Relaxed structures: I41/amd Sn(100) on Pm-3m NdHg(100)

7 cells of Sn(100) on 9 of NdHg(100), with [013] along [010]; the film is strained by +2.4% and −2.5% in the plane and +0.3% along its normal. The learned potential PET-MAD placed the film on the substrate, for up to three pairs of terminations. DFT then relaxed up to 6 Å on each side of the interface, with the rest of the substrate held and the rest of the film rigid, and the same atoms of each slab alone.

The interface (Hg36Nd36Sn56), relaxed in r2SCAN+rVV10:
128
Lattice="-11.4001 0 0 -3.8 -11.4001 0 0 0 38.4" pbc="T T F"
Hg -13.293 -9.509 6.643
Hg -9.493 -9.509 6.643
Hg -5.693 -9.509 6.643
Hg -13.293 -5.709 6.643
Hg -9.493 -5.709 6.643
Hg -5.693 -5.709 6.643
Hg -9.493 -1.909 6.643
Hg -5.693 -1.909 6.643
Hg -1.893 -1.909 6.643
Nd -11.394 -7.607 8.484
Nd -7.594 -7.607 8.484
Nd -3.794 -7.607 8.484
Nd -11.394 -3.807 8.484
Nd -7.594 -3.807 8.484
Nd -3.794 -3.807 8.484
Nd -11.394 -0.007 8.484
Nd -7.594 -0.007 8.484
Nd -3.794 -0.007 8.484
Hg -13.291 -9.498 10.474
Hg -9.491 -9.498 10.474
Hg -5.691 -9.498 10.474
Hg -13.291 -5.698 10.474
Hg -9.491 -5.698 10.474
Hg -5.691 -5.698 10.474
Hg -9.491 -1.897 10.474
Hg -5.691 -1.897 10.474
Hg -1.891 -1.897 10.474
Nd -11.4 -7.6 12.501
Nd -7.6 -7.6 12.501
Nd -3.8 -7.6 12.501
Nd -11.4 -3.8 12.501
Nd -7.6 -3.8 12.501
Nd -3.8 -3.8 12.501
Nd -7.6 0 12.501
Nd -3.8 0 12.501
Nd 0 0 12.501
Hg -13.3 -9.5 14.401
Hg -9.5 -9.5 14.401
Hg -5.7 -9.5 14.401
Hg -9.5 -5.7 14.401
Hg -5.7 -5.7 14.401
Hg -1.9 -5.7 14.401
Hg -9.5 -1.9 14.401
Hg -5.7 -1.9 14.401
Hg -1.9 -1.9 14.401
Nd -3.839 -7.607 16.186
Nd -3.753 -0.027 16.202
Nd -7.58 -7.676 16.266
Nd -11.385 -7.602 16.291
Nd -3.694 -3.751 16.337
Nd -11.338 -3.7 16.272
Nd -3.934 -11.369 16.429
Nd -7.575 -3.837 16.414
Nd -11.586 -11.388 16.454
Hg -13.31 -5.758 17.892
Hg -9.475 -9.606 17.961
Hg -5.701 -1.822 17.957
Hg -5.621 -5.703 18.085
Hg -9.617 -5.641 18.09
Hg -13.468 -9.399 18.217
Hg -1.735 -1.999 18.338
Hg -9.648 -1.851 18.287
Hg -5.347 -9.239 18.386
Nd -7.386 -11.158 19.799
Nd -7.675 -7.307 19.883
Nd -11.22 -8.315 20.154
Nd -3.531 -7.082 20.212
Nd -4.428 -3.537 20.22
Nd -11.814 -4.589 20.274
Nd -8.244 -3.725 20.394
Nd -6.88 -0.507 20.526
Nd -14.503 -11.229 20.607
Sn -1.754 -1.958 21.387
Sn -5.708 -9.138 21.508
Sn -5.973 -5.993 22.321
Sn -8.809 -9.374 22.356
Sn -9.279 -6.139 22.394
Sn -3.046 -4.763 22.72
Sn -11.917 -10.046 22.842
Sn -12.232 -6.725 22.758
Sn -4.254 -0.97 22.778
Sn -3.156 -8.69 22.949
Sn -6.296 -3.012 22.893
Sn -8.882 -1.541 22.876
Sn -10.931 -3.586 23.117
Sn -4.62 -11.351 23.457
Sn -6.547 -6.462 25.212
Sn -8.695 -8.718 25.267
Sn -9.221 -5.03 25.383
Sn -11.465 -6.942 25.644
Sn -2.794 -5.33 25.614
Sn -3.487 -1.508 25.623
Sn -6.123 -10.192 25.739
Sn -12.616 -9.658 25.697
Sn -4.007 -8.086 25.705
Sn -5.474 -3.734 25.729
Sn -12.228 -3.091 25.748
Sn -8.183 -2.183 25.71
Sn -10.041 -11.31 25.876
Sn -10.721 -0.538 25.941
Sn -4.249 -11.326 28.587
Sn -11.72 -10.241 28.585
Sn -6.963 -9.697 28.587
Sn -3.034 -8.613 28.585
Sn -9.677 -8.068 28.587
Sn -5.748 -6.984 28.585
Sn -12.392 -6.44 28.587
Sn -8.462 -5.356 28.585
Sn -3.706 -4.811 28.587
Sn -11.177 -3.727 28.585
Sn -6.42 -3.183 28.587
Sn -2.491 -2.099 28.585
Sn -9.134 -1.554 28.587
Sn -5.205 -0.47 28.585
Sn -10.134 -11.212 31.337
Sn -12.848 -9.583 31.337
Sn -4.162 -7.954 31.337
Sn -6.876 -6.326 31.337
Sn -9.591 -4.697 31.337
Sn -12.305 -3.069 31.337
Sn -3.619 -1.44 31.337
Sn -5.906 -10.324 31.358
Sn -8.62 -8.695 31.358
Sn -11.335 -7.067 31.358
Sn -2.649 -5.438 31.358
Sn -5.363 -3.81 31.358
Sn -8.078 -2.181 31.358
Sn -10.792 -0.553 31.358

The strained slab of I41/amd Sn(100) alone (Sn56), relaxed in r2SCAN+rVV10:
56
Lattice="-11.4001 0 0 -3.8 -11.4001 0 0 0 21.6" pbc="T T F"
Sn -4.445 -11.131 6.627
Sn -11.479 -10.336 6.613
Sn -7.159 -9.503 6.627
Sn -14.194 -8.707 6.613
Sn -9.874 -7.874 6.628
Sn -5.508 -7.078 6.612
Sn -12.588 -6.245 6.627
Sn -8.221 -5.451 6.613
Sn -3.901 -4.617 6.629
Sn -10.936 -3.822 6.614
Sn -6.617 -2.988 6.629
Sn -2.249 -2.194 6.614
Sn -9.331 -1.359 6.628
Sn -4.964 -0.565 6.614
Sn -9.96 -11.244 9.333
Sn -12.674 -9.615 9.332
Sn -3.988 -7.986 9.332
Sn -6.702 -6.358 9.332
Sn -9.416 -4.73 9.332
Sn -12.131 -3.101 9.332
Sn -3.445 -1.472 9.332
Sn -5.991 -10.198 9.352
Sn -8.704 -8.57 9.352
Sn -11.419 -6.94 9.351
Sn -2.732 -5.313 9.352
Sn -5.447 -3.684 9.353
Sn -8.162 -2.055 9.352
Sn -10.876 -0.426 9.351
Sn -4.231 -11.271 12.257
Sn -11.702 -10.187 12.255
Sn -6.945 -9.642 12.257
Sn -3.016 -8.558 12.255
Sn -9.66 -8.014 12.257
Sn -5.73 -6.93 12.255
Sn -12.374 -6.385 12.257
Sn -8.445 -5.301 12.255
Sn -3.688 -4.757 12.257
Sn -11.159 -3.673 12.255
Sn -6.402 -3.128 12.257
Sn -2.473 -2.044 12.255
Sn -9.117 -1.499 12.257
Sn -5.188 -0.415 12.255
Sn -10.116 -11.157 15.007
Sn -5.888 -10.27 15.028
Sn -12.83 -9.528 15.007
Sn -8.603 -8.641 15.028
Sn -4.144 -7.9 15.007
Sn -11.317 -7.012 15.028
Sn -6.859 -6.271 15.007
Sn -2.631 -5.384 15.028
Sn -9.573 -4.643 15.007
Sn -5.346 -3.755 15.028
Sn -12.287 -3.014 15.007
Sn -8.06 -2.127 15.028
Sn -3.602 -1.385 15.007
Sn -10.774 -0.498 15.028

The interface (Hg36Nd36Sn56), relaxed in r2SCAN+rVV10:
128
Lattice="-11.4001 0 0 -3.8 -11.4001 0 0 0 38.4" pbc="T T F"
Nd -11.394 -7.607 6.843
Nd -7.594 -7.607 6.843
Nd -3.794 -7.607 6.843
Nd -11.394 -3.807 6.843
Nd -7.594 -3.807 6.843
Nd -3.794 -3.807 6.843
Nd -11.394 -0.007 6.843
Nd -7.594 -0.007 6.843
Nd -3.794 -0.007 6.843
Hg -13.294 -9.504 8.657
Hg -9.494 -9.504 8.657
Hg -5.693 -9.504 8.657
Hg -13.294 -5.704 8.657
Hg -9.494 -5.704 8.657
Hg -5.694 -5.704 8.657
Hg -9.494 -1.904 8.657
Hg -5.694 -1.904 8.657
Hg -1.893 -1.904 8.657
Nd -11.4 -7.602 10.778
Nd -7.6 -7.602 10.778
Nd -3.8 -7.602 10.778
Nd -11.4 -3.802 10.778
Nd -7.6 -3.802 10.778
Nd -3.8 -3.802 10.778
Nd -7.6 -0.002 10.778
Nd -3.8 -0.002 10.778
Nd 0 -0.002 10.778
Hg -13.3 -9.5 12.749
Hg -9.5 -9.5 12.749
Hg -5.7 -9.5 12.749
Hg -9.5 -5.7 12.749
Hg -5.7 -5.7 12.749
Hg -1.9 -5.7 12.749
Hg -9.5 -1.9 12.749
Hg -5.7 -1.9 12.749
Hg -1.9 -1.9 12.749
Nd -11.4 -7.6 14.649
Nd -7.6 -7.6 14.649
Nd -3.8 -7.6 14.649
Nd -11.4 -3.8 14.649
Nd -7.6 -3.8 14.649
Nd -3.8 -3.8 14.649
Nd -7.6 0 14.649
Nd -3.8 0 14.649
Nd 0 0 14.649
Hg -13.26 -9.466 16.471
Hg -9.501 -9.445 16.534
Hg -5.739 -9.409 16.507
Hg -1.901 -5.7 16.519
Hg -9.463 -1.989 16.508
Hg -5.703 -1.952 16.532
Hg -1.94 -1.932 16.47
Hg -9.493 -5.703 16.568
Hg -5.712 -5.69 16.57
Nd -3.805 -11.399 18.29
Nd -7.595 -11.345 18.431
Nd -7.613 -0.056 18.438
Nd -3.751 -7.644 18.508
Nd -11.464 -3.757 18.51
Nd -11.42 -7.618 18.564
Nd -7.637 -7.558 18.647
Nd -3.791 -3.78 18.562
Nd -7.58 -3.833 18.651
Hg -13.281 -9.716 20.287
Hg -5.539 -9.601 20.262
Hg -9.689 -1.792 20.27
Hg -1.93 -1.676 20.29
Hg -9.512 -9.601 20.351
Hg -5.582 -5.814 20.39
Hg -1.907 -5.704 20.379
Hg -9.629 -5.579 20.389
Hg -5.685 -1.8 20.35
Sn -7.374 -11.134 22.248
Sn -7.829 -0.28 22.235
Sn -12.499 -7.872 22.546
Sn -2.706 -3.543 22.531
Sn -8.581 -6.889 22.749
Sn -11.402 -5.082 22.849
Sn -6.616 -4.538 22.777
Sn -14.714 -10.025 22.866
Sn -5.968 -8.378 22.871
Sn -3.804 -6.338 22.852
Sn -9.229 -3.048 22.86
Sn -0.491 -1.404 22.875
Sn -9.876 -9.473 23.282
Sn -5.333 -1.948 23.282
Sn -12.824 -11.145 25.26
Sn -2.384 -0.267 25.271
Sn -9.536 -6.327 25.607
Sn -5.67 -5.089 25.629
Sn -3.469 -3.007 25.644
Sn -4.161 -9.507 25.747
Sn -11.741 -8.406 25.651
Sn -2.941 -6.775 25.71
Sn -12.269 -4.635 25.71
Sn -6.81 -7.832 25.758
Sn -8.403 -3.582 25.757
Sn -11.045 -1.903 25.751
Sn -8.704 -10.159 25.875
Sn -6.508 -1.255 25.874
Sn -7.114 -11.141 28.586
Sn -14.585 -10.057 28.585
Sn -9.828 -9.512 28.586
Sn -5.899 -8.428 28.585
Sn -12.542 -7.884 28.586
Sn -8.613 -6.8 28.585
Sn -3.857 -6.255 28.586
Sn -11.328 -5.171 28.585
Sn -6.571 -4.627 28.586
Sn -2.642 -3.542 28.585
Sn -9.285 -2.998 28.586
Sn -5.356 -1.914 28.585
Sn -0.599 -1.369 28.586
Sn -8.07 -0.285 28.585
Sn -12.999 -11.027 31.336
Sn -4.313 -9.398 31.336
Sn -7.027 -7.77 31.336
Sn -9.741 -6.141 31.336
Sn -12.456 -4.513 31.336
Sn -3.77 -2.884 31.336
Sn -6.484 -1.255 31.336
Sn -8.771 -10.139 31.358
Sn -11.485 -8.511 31.358
Sn -2.8 -6.882 31.358
Sn -5.514 -5.254 31.358
Sn -8.228 -3.625 31.358
Sn -10.943 -1.996 31.358
Sn -2.257 -0.368 31.358
